Relaxed structures: P42/nmc ZrO2(101) on Fm-3m Li2Se(111)

2 cells of ZrO2(101) on 3 of Li2Se(111), with [1-1-1] along [1-21]; the film is strained by +1.4% and −0.1% in the plane and −0.3% along its normal. The learned potential PET-MAD placed the film on the substrate, for up to three pairs of terminations. DFT then relaxed up to 6 Å on each side of the interface, with the rest of the substrate held and the rest of the film rigid, and the same atoms of each slab alone.

The interface (36 Li, 56 O, 18 Se and 28 Zr atoms), relaxed in r2SCAN+rVV10:
138
Lattice="0 7.292 0 -6.3151 -3.646 0 0 0 53.76" pbc="T T F"
Li -6.313 -3.645 6.888
Li -4.208 0.001 6.888
Li -2.103 3.648 6.888
Se -6.314 1.215 7.562
Se -2.104 1.215 7.562
Se -4.209 4.861 7.562
Li -6.311 -1.211 8.459
Li -2.101 -1.211 8.459
Li -4.206 2.435 8.459
Li -2.106 1.214 10.15
Li -4.211 4.86 10.15
Li -0.001 4.86 10.15
Se -2.108 -1.216 11.022
Se -4.213 2.43 11.022
Se -0.003 2.43 11.022
Li -4.21 0 11.863
Li 0 0 11.863
Li -2.105 3.646 11.863
Li -2.105 -1.215 13.582
Li -4.21 2.431 13.582
Li 0 2.431 13.582
Se -4.21 0 14.441
Se 0 0 14.441
Se -2.105 3.646 14.441
Li -4.21 -2.431 15.301
Li -2.105 1.215 15.301
Li 0 4.861 15.301
Li -4.21 0 17.02
Li 0 0 17.02
Li -2.105 3.646 17.02
Se -4.21 -2.431 17.879
Se -2.105 1.215 17.879
Se 0 4.861 17.879
Li -2.105 -1.215 18.738
Li -4.21 2.431 18.738
Li 0 2.431 18.738
Li -4.21 -2.431 20.457
Li -2.105 1.215 20.457
Li 0 4.861 20.457
Se -4.195 2.42 21.308
Se -0.002 2.453 21.313
Se -2.129 6.058 21.318
Li -6.313 3.646 22.097
Li -4.221 0.012 22.219
Li -2.113 3.623 22.183
Li -6.271 -1.202 23.896
Li -2.158 -1.142 23.864
Li -4.234 2.353 23.908
Se -6.304 3.643 24.553
Se -4.22 0.024 24.904
Se -2.118 3.538 24.883
Li -4.24 4.75 25.502
Li -1.861 1.167 25.622
Li -0.294 5.073 25.586
O -4.22 4.226 27.291
O -0.993 5.339 27.373
O -1.315 1.357 27.532
Zr -2.392 3.444 27.939
O -4.278 -0.352 28.126
Zr -5.628 -2.086 28.34
Zr -2.162 -0.452 28.344
Zr -5.488 1.342 28.526
O -3.563 2.132 28.944
O -0.433 3.373 28.975
O -6.279 3.253 29.132
O -2.72 4.997 29.298
O -2.211 0.065 30.294
O -5.349 -1.972 30.359
O -5.338 1.252 30.614
O -2.133 3.151 31.059
Zr -3.314 1.514 31.254
Zr -0.14 3.213 31.29
Zr -3.235 5.041 31.286
Zr -0.114 6.95 31.267
O -4.456 3.438 31.855
O -1.253 5.387 31.88
O -4.116 -0.527 32.136
O -0.907 1.279 32.17
O -3.307 1.618 33.323
O -0.149 3.441 33.323
O -6.238 3.042 33.637
O -3.081 4.865 33.637
Zr -4.236 -0.42 34.22
Zr -1.079 1.403 34.22
Zr -4.242 3.233 34.211
Zr -1.085 5.056 34.211
O -5.402 -2.047 34.8
O -2.244 -0.224 34.8
O -5.172 1.196 35.107
O -2.015 3.019 35.107
O -4.328 3.387 36.273
O -1.17 5.21 36.273
O -4.102 -0.658 36.587
O -0.944 1.165 36.587
Zr -5.263 -2.291 37.161
Zr -2.106 -0.468 37.161
Zr -5.257 1.349 37.17
Zr -2.1 3.172 37.17
O -3.266 1.545 37.75
O -0.108 3.368 37.75
O -6.193 2.965 38.057
O -3.036 4.788 38.057
O -5.349 -2.137 39.223
O -2.191 -0.314 39.223
O -5.123 1.11 39.537
O -1.965 2.934 39.537
Zr -6.285 -0.522 40.111
Zr -3.127 1.301 40.111
Zr -6.279 3.118 40.12
Zr -3.121 4.941 40.12
O -4.287 3.313 40.7
O -1.129 5.136 40.7
O -4.057 -0.736 41.007
O -0.899 1.087 41.007
O -3.251 1.408 42.169
O -0.094 3.231 42.169
O -6.116 2.885 42.47
O -2.958 4.708 42.47
Zr -4.104 3.075 43.034
Zr -0.947 4.898 43.034
Zr -4.071 -0.548 43.078
Zr -0.914 1.275 43.078
O -5.229 -2.209 43.649
O -2.072 -0.386 43.649
O -5.158 0.972 43.958
O -2.001 2.795 43.958
O -4.333 3.127 45.072
O -1.176 4.95 45.072
O -3.899 -0.834 45.326
O -0.742 0.989 45.326
Zr -5 -2.396 45.901
Zr -1.842 -0.573 45.901
Zr -5.199 1.205 46.016
Zr -2.042 3.028 46.016
O -6.258 -0.531 46.597
O -3.101 1.292 46.597
O -6.3 2.681 46.888
O -3.142 4.503 46.888

The strained slab of P42/nmc ZrO2(101) alone (56 O and 28 Zr atoms), relaxed in r2SCAN+rVV10:
84
Lattice="0 7.292 0 -6.3151 -3.646 0 0 0 33.6" pbc="T T F"
O -4.246 3.63 7.099
O -1.089 5.454 7.099
O -4.265 -0.425 7.374
O -1.108 1.398 7.374
Zr -5.324 -2.17 7.956
Zr -2.167 -0.347 7.957
Zr -5.505 1.444 8.068
Zr -2.348 3.267 8.068
O -3.45 1.69 8.64
O -0.293 3.513 8.64
O -6.221 3.205 8.886
O -3.064 5.028 8.886
O -5.382 -1.955 10.019
O -2.224 -0.132 10.019
O -5.292 1.264 10.306
O -2.135 3.087 10.306
Zr -3.286 1.418 10.885
Zr -0.128 3.241 10.885
Zr -3.256 5.089 10.929
Zr -0.099 6.912 10.929
O -4.404 3.448 11.497
O -1.247 5.271 11.497
O -4.137 -0.54 11.786
O -0.98 1.283 11.786
O -3.314 1.602 12.956
O -0.156 3.425 12.956
O -6.245 3.026 13.27
O -3.088 4.849 13.27
Zr -4.25 3.217 13.844
Zr -1.092 5.04 13.844
Zr -4.244 -0.436 13.853
Zr -1.086 1.387 13.853
O -5.409 -2.063 14.433
O -2.252 -0.24 14.433
O -5.179 1.18 14.74
O -2.022 3.003 14.74
O -4.335 3.371 15.906
O -1.177 5.194 15.906
O -4.109 -0.674 16.221
O -0.952 1.149 16.221
Zr -5.271 -2.306 16.794
Zr -2.113 -0.483 16.794
Zr -5.265 1.333 16.803
Zr -2.107 3.156 16.803
O -3.273 1.529 17.383
O -0.115 3.352 17.383
O -6.201 2.949 17.69
O -3.043 4.772 17.69
O -5.356 -2.152 18.856
O -2.199 -0.329 18.856
O -5.13 1.095 19.171
O -1.973 2.918 19.171
Zr -6.292 -0.538 19.744
Zr -3.134 1.285 19.744
Zr -6.286 3.102 19.753
Zr -3.128 4.925 19.753
O -4.294 3.297 20.333
O -1.137 5.12 20.333
O -4.064 -0.752 20.64
O -0.907 1.071 20.64
O -3.259 1.392 21.802
O -0.101 3.215 21.802
O -6.123 2.869 22.104
O -2.966 4.692 22.104
Zr -4.079 -0.564 22.712
Zr -0.921 1.259 22.712
Zr -4.112 3.059 22.667
Zr -0.954 4.882 22.667
O -5.237 -2.225 23.282
O -2.079 -0.401 23.282
O -5.165 0.957 23.591
O -2.008 2.78 23.591
O -4.341 3.111 24.706
O -1.183 4.934 24.706
O -3.907 -0.85 24.959
O -0.749 0.973 24.959
Zr -5.007 -2.412 25.534
Zr -1.849 -0.589 25.534
Zr -5.207 1.189 25.649
Zr -2.049 3.012 25.649
O -6.265 -0.547 26.23
O -3.108 1.276 26.23
O -6.307 2.665 26.521
O -3.15 4.488 26.521
